Relaxed surfaces of Zn5TeSe4 (I-4m2)

Miller indices refer to the conventional cell with roughly a = 4.1 Å, c = 29.0 Å. A slab's termination, or an adsorbate's site, needn't be the most stable one. Unless it was free, the lattice is the bulk crystal's, which may come from another functional.

A (1 1 10) slab (24 Se, 6 Te and 30 Zn atoms), relaxed in r2SCAN:
60
Lattice="5.7667 0 0 0 20.3344 0 0 0 24.6826" pbc="T T F"
Te 4.275 6.195 6.788
Se 4.283 1.826 7.002
Se 4.344 10.23 7.206
Se 4.307 18.164 7.207
Se 4.32 14.205 7.258
Zn 5.287 3.939 7.525
Zn 5.536 8.229 7.74
Zn 5.425 20.199 7.764
Zn 5.462 12.216 7.891
Zn 5.454 16.196 7.912
Zn 2.93 1.865 9.031
Zn 3.038 6.211 9.103
Te 1.515 4.065 9.155
Zn 3.004 10.183 9.236
Zn 2.972 18.172 9.239
Se 1.557 8.181 9.34
Zn 2.989 14.184 9.293
Se 1.52 20.18 9.282
Se 1.553 12.18 9.407
Se 1.534 16.176 9.443
Te 4.381 2 11.235
Se 4.401 6.149 11.222
Zn 0.089 8.144 11.348
Se 4.416 10.151 11.293
Se 4.39 18.144 11.307
Zn 0.059 20.158 11.297
Zn 0.101 4.154 11.362
Zn 0.095 12.152 11.413
Se 4.407 14.151 11.354
Zn 0.086 16.151 11.462
Zn 2.969 6.119 13.221
Se 1.524 8.12 13.329
Zn 2.978 10.119 13.27
Zn 2.972 14.126 13.335
Zn 2.984 18.117 13.32
Zn 2.942 2.113 13.386
Se 1.507 4.126 13.376
Se 1.533 12.12 13.389
Te 1.498 20.271 13.448
Se 1.517 16.122 13.461
Se 4.418 6.095 15.239
Se 4.436 10.091 15.275
Se 4.44 14.089 15.342
Se 4.403 2.09 15.4
Zn 0.088 4.099 15.443
Zn 0.106 8.087 15.389
Zn 0.12 12.088 15.447
Te 4.398 18.206 15.527
Zn 0.155 16.06 15.579
Zn 0.047 0.071 15.652
Zn 2.57 6.075 16.771
Zn 2.579 10.055 16.791
Zn 2.542 2.072 16.919
Zn 2.653 14.042 16.943
Zn 2.404 18.332 17.157
Se 1.437 8.066 17.425
Se 1.424 4.107 17.476
Se 1.46 12.041 17.477
Se 1.4 0.11 17.68
Te 1.392 16.076 17.895

A (100) slab (20 Se, 5 Te and 25 Zn atoms), relaxed in r2SCAN:
50
Lattice="4.0777 0 0 0 28.6809 0 0 0 22.4153" pbc="T T F"
Te 2.039 7.176 6.772
Se 2.039 1.417 7.041
Se 2.039 12.955 7.042
Se 2.039 18.457 7.043
Se 2.039 24.617 7.002
Zn 0 23.477 7.522
Zn 0 5.913 7.628
Zn 0 0.328 7.663
Zn 0 11.86 7.654
Zn 0 17.374 7.666
Zn 2.039 8.587 8.981
Zn 2.039 2.701 9.11
Zn 2.039 14.176 9.15
Zn 2.039 19.787 9.085
Te 0 21.428 9.085
Zn 2.039 25.792 9.14
Se 0 4.105 9.196
Se 0 9.995 9.16
Se 0 15.576 9.244
Se 0 27.192 9.226
Se 2.039 1.361 11.208
Zn 0 5.506 11.208
Te 2.039 7.13 11.208
Zn 0 11.364 11.208
Se 2.039 12.781 11.208
Zn 0 17.046 11.208
Se 2.039 18.469 11.208
Zn 0 22.983 11.208
Se 2.039 24.408 11.208
Zn 0 28.632 11.208
Se 0 4.105 13.22
Se 0 15.576 13.171
Se 0 27.192 13.189
Zn 2.039 2.701 13.306
Se 0 9.995 13.256
Zn 2.039 14.176 13.266
Zn 2.039 19.787 13.33
Te 0 21.428 13.33
Zn 2.039 25.792 13.275
Zn 2.039 8.587 13.434
Zn 0 17.374 14.75
Zn 0 0.328 14.752
Zn 0 5.913 14.787
Zn 0 11.86 14.761
Zn 0 23.477 14.893
Se 2.039 1.417 15.374
Se 2.039 12.955 15.374
Se 2.039 18.457 15.372
Se 2.039 24.617 15.414
Te 2.039 7.176 15.644

A (101) slab (12 Se, 3 Te and 15 Zn atoms), relaxed in r2SCAN with the first 10 atoms held:
30
Lattice="4.0777 0 0 -2.0388 14.4847 0 0 0 25.7205" pbc="T T F"
Zn 2.039 7.836 11.167
Se 0 9.217 11.363
Zn 2.039 13.337 11.949
Se 2.039 0.225 12.144
Zn 0 4.353 12.731
Te 2.039 5.951 12.958
Zn 0 10.305 13.577
Se 2.039 11.677 13.772
Zn 2.039 1.31 14.358
Se 0 2.685 14.553
Se 0 10.031 7.198
Zn 2.039 8.881 7.542
Se 2.039 0.894 7.976
Zn 2.039 14.215 8.446
Te 2.039 6.551 8.69
Zn 0 5.157 9.296
Zn 0 10.861 9.534
Se 2.039 12.215 9.758
Zn 2.039 1.778 10.253
Se 0 3.183 10.532
Se 0 8.562 15.293
Zn 2.039 7.119 15.414
Zn 2.039 12.719 16.072
Se 0 14.087 16.098
Zn 0 3.924 16.862
Zn 0 10.136 17.108
Te 2.039 5.458 17.325
Zn 2.039 1.245 17.887
Se 2.039 11.12 17.891
Se 0 2.184 18.632

A (118) slab (40 Se, 10 Te and 50 Zn atoms), relaxed in r2SCAN with the first 40 atoms held:
100
Lattice="11.5333 0 0 2.8833 18.4029 0 0 0 25.4942" pbc="T T F"
Se 7.208 13.159 10.607
Se 12.975 13.159 10.607
Zn 2.883 11.175 10.862
Zn 8.65 11.175 10.862
Se 1.442 9.191 11.116
Se 7.208 9.191 11.116
Zn 2.883 7.207 11.371
Zn 8.65 7.207 11.371
Se 1.442 5.221 11.624
Se 7.208 5.221 11.624
Zn 2.883 3.231 11.873
Zn 8.65 3.231 11.873
Te 1.442 1.07 11.985
Te 7.208 1.07 11.985
Zn 5.767 17.311 12.097
Zn 11.533 17.311 12.097
Se 4.325 15.321 12.346
Se 10.092 15.321 12.346
Zn 5.767 13.335 12.599
Zn 11.533 13.335 12.599
Se 4.325 11.352 12.854
Se 10.092 11.352 12.854
Zn 5.767 9.368 13.108
Zn 11.533 9.368 13.108
Se 4.325 7.384 13.363
Se 10.092 7.384 13.363
Zn 5.767 5.4 13.618
Zn 11.533 5.4 13.618
Se 4.325 3.414 13.871
Se 10.092 3.414 13.871
Zn 5.767 1.424 14.12
Zn 11.533 1.424 14.12
Te 7.208 17.666 14.232
Te 12.975 17.666 14.232
Zn 2.883 15.504 14.344
Zn 8.65 15.504 14.344
Se 7.208 13.514 14.593
Se 12.975 13.514 14.593
Zn 2.883 11.528 14.846
Zn 8.65 11.528 14.846
Se 1.403 8.953 6.949
Te 7.024 4.728 7.123
Te 1.266 4.797 7.164
Se 1.312 0.508 7.75
Se 7.057 0.468 7.75
Zn 2.417 7.063 7.742
Zn 2.316 2.65 8.076
Zn 8.098 2.556 8.107
Zn 8.893 5.981 8.089
Se 4.217 14.95 8.246
Se 9.983 14.949 8.25
Zn 5.347 17.007 8.626
Zn 11.122 16.989 8.643
Se 4.158 11.021 8.752
Se 9.942 10.977 8.807
Zn 11.755 9.37 8.906
Zn 5.337 13.041 9.123
Zn 11.08 13.014 9.106
Se 4.316 7.021 9.35
Zn 5.836 5.079 9.532
Zn 11.69 5.097 9.512
Se 10.248 7.137 9.497
Zn 5.339 9.198 9.608
Te 4.317 2.936 9.693
Te 10.089 2.951 9.7
Zn 5.746 0.739 9.8
Zn 11.535 0.743 9.789
Se 7.221 17.14 10.122
Se 12.998 17.147 10.128
Zn 2.907 15.12 10.295
Zn 8.669 15.126 10.29
Se 7.217 9.541 15.065
Se 12.986 9.535 15.075
Zn 2.918 7.581 15.419
Zn 8.68 7.596 15.398
Se 1.447 5.576 15.595
Se 7.234 5.589 15.575
Zn 2.933 3.566 15.905
Zn 8.622 3.579 15.867
Zn 10.983 17.76 15.878
Se 1.558 1.49 16.024
Se 7.18 1.599 16.146
Zn 11.155 13.649 16.14
Zn 5.375 13.61 16.164
Zn 5.344 9.68 16.559
Zn 11.123 9.749 16.557
Zn 6.028 17.476 16.631
Te 4.111 15.737 16.701
Te 9.815 15.715 16.771
Se 4.182 11.696 16.917
Se 9.946 11.752 16.92
Zn 5.346 5.732 17.063
Zn 11.1 5.89 17.055
Zn 11.556 2.647 17.198
Se 4.227 7.786 17.454
Se 9.949 7.887 17.465
Zn 5.172 1.676 17.644
Se 4.209 3.855 17.939
Se 9.914 3.981 17.978
Se 7.165 18.169 18.531
